Relaxed structures: Pnnm RuAs2(010) on Cmcm InVO4(011)

4 cells of RuAs2(010) on 1 of InVO4(011), with [001] along [100]; the film is strained by −1.1% and −3.9% in the plane and +0.8% along its normal. The learned potential PET-MAD placed the film on the substrate, for up to three pairs of terminations. DFT then relaxed up to 6 Å on each side of the interface, with the rest of the substrate held and the rest of the film rigid, and the same atoms of each slab alone.

The interface (64 As, 14 In, 56 O, 32 Ru and 14 V atoms), relaxed in r2SCAN+rVV10:
180
Lattice="5.7511 0 0 0 10.7321 0 0 0 56" pbc="T T F"
O 0.003 0.245 6.645
O 5.748 5.44 6.562
O 1.383 2.78 6.736
O 4.359 2.771 6.736
V 5.75 1.93 7.231
In 2.875 3.681 7.834
In 0.002 9.443 7.894
V 5.749 5.78 8.102
O 5.745 7.505 8.282
O 1.517 5.099 8.812
O 4.231 5.096 8.813
O 5.748 1.923 8.91
O 1.41 10.138 9.329
O 4.34 10.137 9.327
O 2.875 2.272 9.419
O 2.875 7.787 9.366
V 2.875 9.35 9.914
In 2.874 5.903 10.34
In 5.75 0.582 10.503
V 2.874 2.469 11.056
O 2.874 4.084 11.432
O 2.877 9.427 11.566
O 1.405 1.71 11.685
O 4.345 1.712 11.685
O 1.481 6.748 11.847
O 4.269 6.746 11.846
O 0.001 4.409 11.995
O 0.001 9.783 11.993
V 0 5.993 12.479
In 0 2.563 13.065
In 2.876 7.929 13.065
V 0 9.865 13.65
O 0 0.725 14.145
O 0 6.094 14.143
O 1.476 9.095 14.255
O 4.275 9.095 14.255
O 1.4 3.44 14.481
O 4.351 3.44 14.481
O 2.876 1.078 14.59
O 2.876 6.441 14.592
V 2.876 2.669 15.085
In 0 4.605 15.67
In 2.876 9.971 15.67
V 2.876 6.541 16.256
O 2.876 2.77 16.748
O 2.876 8.133 16.751
O 1.4 5.771 16.86
O 4.351 5.771 16.86
O 1.476 0.116 17.086
O 4.275 0.116 17.086
O 0 3.117 17.198
O 0 8.486 17.195
V 0 10.078 17.69
In 2.876 1.282 18.276
In 0 6.648 18.276
V 0 3.218 18.861
O 5.731 10.184 19.345
O 5.74 4.799 19.354
O 1.476 2.448 19.476
O 4.286 2.431 19.47
O 1.377 7.507 19.709
O 4.338 7.527 19.702
O 2.866 10.547 19.786
O 2.876 5.154 19.872
V 2.859 6.758 20.304
In 2.905 3.247 20.886
In 5.694 8.749 20.915
V 2.797 10.584 21.448
O 2.874 6.889 21.97
O 1.425 9.762 21.994
O 2.881 1.454 22.09
O 4.25 9.836 22.129
O 1.515 4.152 22.271
O 4.31 4.164 22.287
O 5.741 7.113 22.338
O 5.72 1.799 22.405
V 0.042 3.388 22.823
In 2.914 5.386 23.421
In 4.583 0.538 23.834
V 0.03 7.179 23.978
O 0.039 8.874 24.49
O 0.059 3.372 24.56
O 1.425 6.371 24.614
O 4.393 6.376 24.63
As 2.889 9.323 25.707
As 2.92 3.992 25.856
As 0.056 4.005 26.238
As 0.083 9.39 26.219
Ru 4.301 0.369 26.68
Ru 1.583 0.397 26.8
Ru 1.539 5.775 26.772
Ru 4.317 5.779 26.776
As 2.956 2.214 27.545
As 2.918 7.644 27.54
As 0.049 2.084 27.626
As 0.052 7.489 27.647
As 1.514 4.938 29.006
As 4.349 4.947 29.012
As 1.51 10.3 29.018
As 4.341 10.289 28.988
Ru 0.052 3.139 29.824
Ru 2.937 3.148 29.828
Ru 0.058 8.509 29.836
Ru 2.927 8.504 29.837
As 1.5 1.38 30.694
As 4.36 1.36 30.677
As 1.498 6.733 30.69
As 4.363 6.741 30.697
As 0.058 4.034 32.105
As 2.933 4.034 32.105
As 0.058 9.4 32.105
As 2.933 9.4 32.105
Ru 1.494 0.455 32.952
Ru 4.37 0.455 32.952
Ru 1.494 5.821 32.952
Ru 4.37 5.821 32.952
As 0.057 2.245 33.794
As 2.932 2.245 33.794
As 0.057 7.612 33.794
As 2.932 7.612 33.794
As 1.498 4.929 35.23
As 4.373 4.929 35.23
As 1.498 10.295 35.23
As 4.373 10.295 35.23
Ru 0.062 3.139 36.071
Ru 2.937 3.139 36.071
Ru 0.062 8.505 36.071
Ru 2.937 8.505 36.071
As 1.498 1.351 36.918
As 4.374 1.351 36.918
As 1.498 6.717 36.918
As 4.374 6.717 36.918
As 0.058 4.034 38.346
As 2.933 4.034 38.346
As 0.058 9.4 38.346
As 2.933 9.4 38.346
Ru 1.494 0.455 39.193
Ru 4.37 0.455 39.193
Ru 1.494 5.821 39.193
Ru 4.37 5.821 39.193
As 0.057 2.245 40.034
As 2.932 2.245 40.034
As 0.057 7.612 40.034
As 2.932 7.612 40.034
As 1.498 4.929 41.471
As 4.373 4.929 41.471
As 1.498 10.295 41.471
As 4.373 10.295 41.471
Ru 0.062 3.139 42.312
Ru 2.937 3.139 42.312
Ru 0.062 8.505 42.312
Ru 2.937 8.505 42.312
As 1.498 1.351 43.159
As 4.374 1.351 43.159
As 1.498 6.717 43.159
As 4.374 6.717 43.159
As 0.062 4.041 44.575
As 2.938 4.041 44.575
As 0.062 9.408 44.575
As 2.938 9.408 44.575
Ru 1.498 0.447 45.422
Ru 4.374 0.447 45.422
Ru 1.498 5.813 45.422
Ru 4.374 5.813 45.422
As 0.061 2.238 46.251
As 2.937 2.238 46.251
As 0.061 7.604 46.251
As 2.937 7.604 46.251
As 1.502 4.905 47.711
As 4.377 4.905 47.711
As 1.502 10.271 47.711
As 4.377 10.271 47.711
Ru 0.064 3.07 48.431
Ru 2.939 3.07 48.431
Ru 0.064 8.436 48.431
Ru 2.939 8.436 48.431
As 1.496 1.316 49.441
As 4.372 1.316 49.441
As 1.496 6.682 49.441
As 4.372 6.682 49.441

The strained slab of Pnnm RuAs2(010) alone (64 As and 32 Ru atoms), relaxed in r2SCAN+rVV10:
96
Lattice="5.7511 0 0 0 10.7321 0 0 0 38.4" pbc="T T F"
As 0.06 4.029 7.36
As 2.936 4.029 7.36
As 0.058 9.395 7.36
As 2.934 9.395 7.36
Ru 1.496 0.403 8.405
Ru 4.372 0.403 8.405
Ru 1.498 5.769 8.405
Ru 4.373 5.769 8.405
As 0.059 2.257 9.099
As 2.934 2.257 9.099
As 0.06 7.623 9.099
As 2.936 7.623 9.099
As 1.498 4.93 10.563
As 4.373 4.93 10.563
As 1.496 10.296 10.563
As 4.372 10.296 10.563
Ru 0.06 3.149 11.402
Ru 2.936 3.149 11.402
Ru 0.059 8.515 11.402
Ru 2.934 8.515 11.402
As 1.498 1.377 12.245
As 4.373 1.377 12.245
As 1.496 6.743 12.245
As 4.372 6.743 12.245
As 0.061 4.041 13.673
As 2.936 4.041 13.673
As 0.061 9.407 13.673
As 2.936 9.407 13.673
Ru 1.497 0.462 14.52
Ru 4.373 0.462 14.52
Ru 1.497 5.828 14.52
Ru 4.373 5.828 14.52
As 0.06 2.253 15.361
As 2.935 2.253 15.361
As 0.06 7.619 15.361
As 2.935 7.619 15.361
As 1.501 4.936 16.797
As 4.376 4.936 16.797
As 1.501 10.302 16.797
As 4.376 10.302 16.797
Ru 0.065 3.146 17.638
Ru 2.94 3.146 17.638
Ru 0.065 8.512 17.638
Ru 2.94 8.512 17.638
As 1.501 1.359 18.485
As 4.377 1.359 18.485
As 1.501 6.725 18.485
As 4.377 6.725 18.485
As 0.061 4.041 19.913
As 2.936 4.041 19.913
As 0.061 9.407 19.913
As 2.936 9.407 19.913
Ru 1.497 0.462 20.76
Ru 4.373 0.462 20.76
Ru 1.497 5.828 20.76
Ru 4.373 5.828 20.76
As 0.06 2.253 21.601
As 2.935 2.253 21.601
As 0.06 7.619 21.601
As 2.935 7.619 21.601
As 1.501 4.936 23.038
As 4.376 4.936 23.038
As 1.501 10.302 23.038
As 4.376 10.302 23.038
Ru 0.065 3.146 23.879
Ru 2.94 3.146 23.879
Ru 0.065 8.512 23.879
Ru 2.94 8.512 23.879
As 1.501 1.359 24.726
As 4.377 1.359 24.726
As 1.501 6.725 24.726
As 4.377 6.725 24.726
As 0.065 4.049 26.142
As 2.941 4.049 26.142
As 0.065 9.415 26.142
As 2.941 9.415 26.142
Ru 1.502 0.455 26.989
Ru 4.377 0.455 26.989
Ru 1.502 5.821 26.989
Ru 4.377 5.821 26.989
As 0.065 2.245 27.818
As 2.94 2.245 27.818
As 0.065 7.611 27.818
As 2.94 7.611 27.818
As 1.504 4.912 29.278
As 4.38 4.912 29.278
As 1.504 10.278 29.278
As 4.38 10.278 29.278
Ru 0.067 3.077 29.998
Ru 2.942 3.077 29.998
Ru 0.067 8.443 29.998
Ru 2.942 8.443 29.998
As 1.499 1.324 31.009
As 4.375 1.324 31.009
As 1.499 6.69 31.009
As 4.375 6.69 31.009
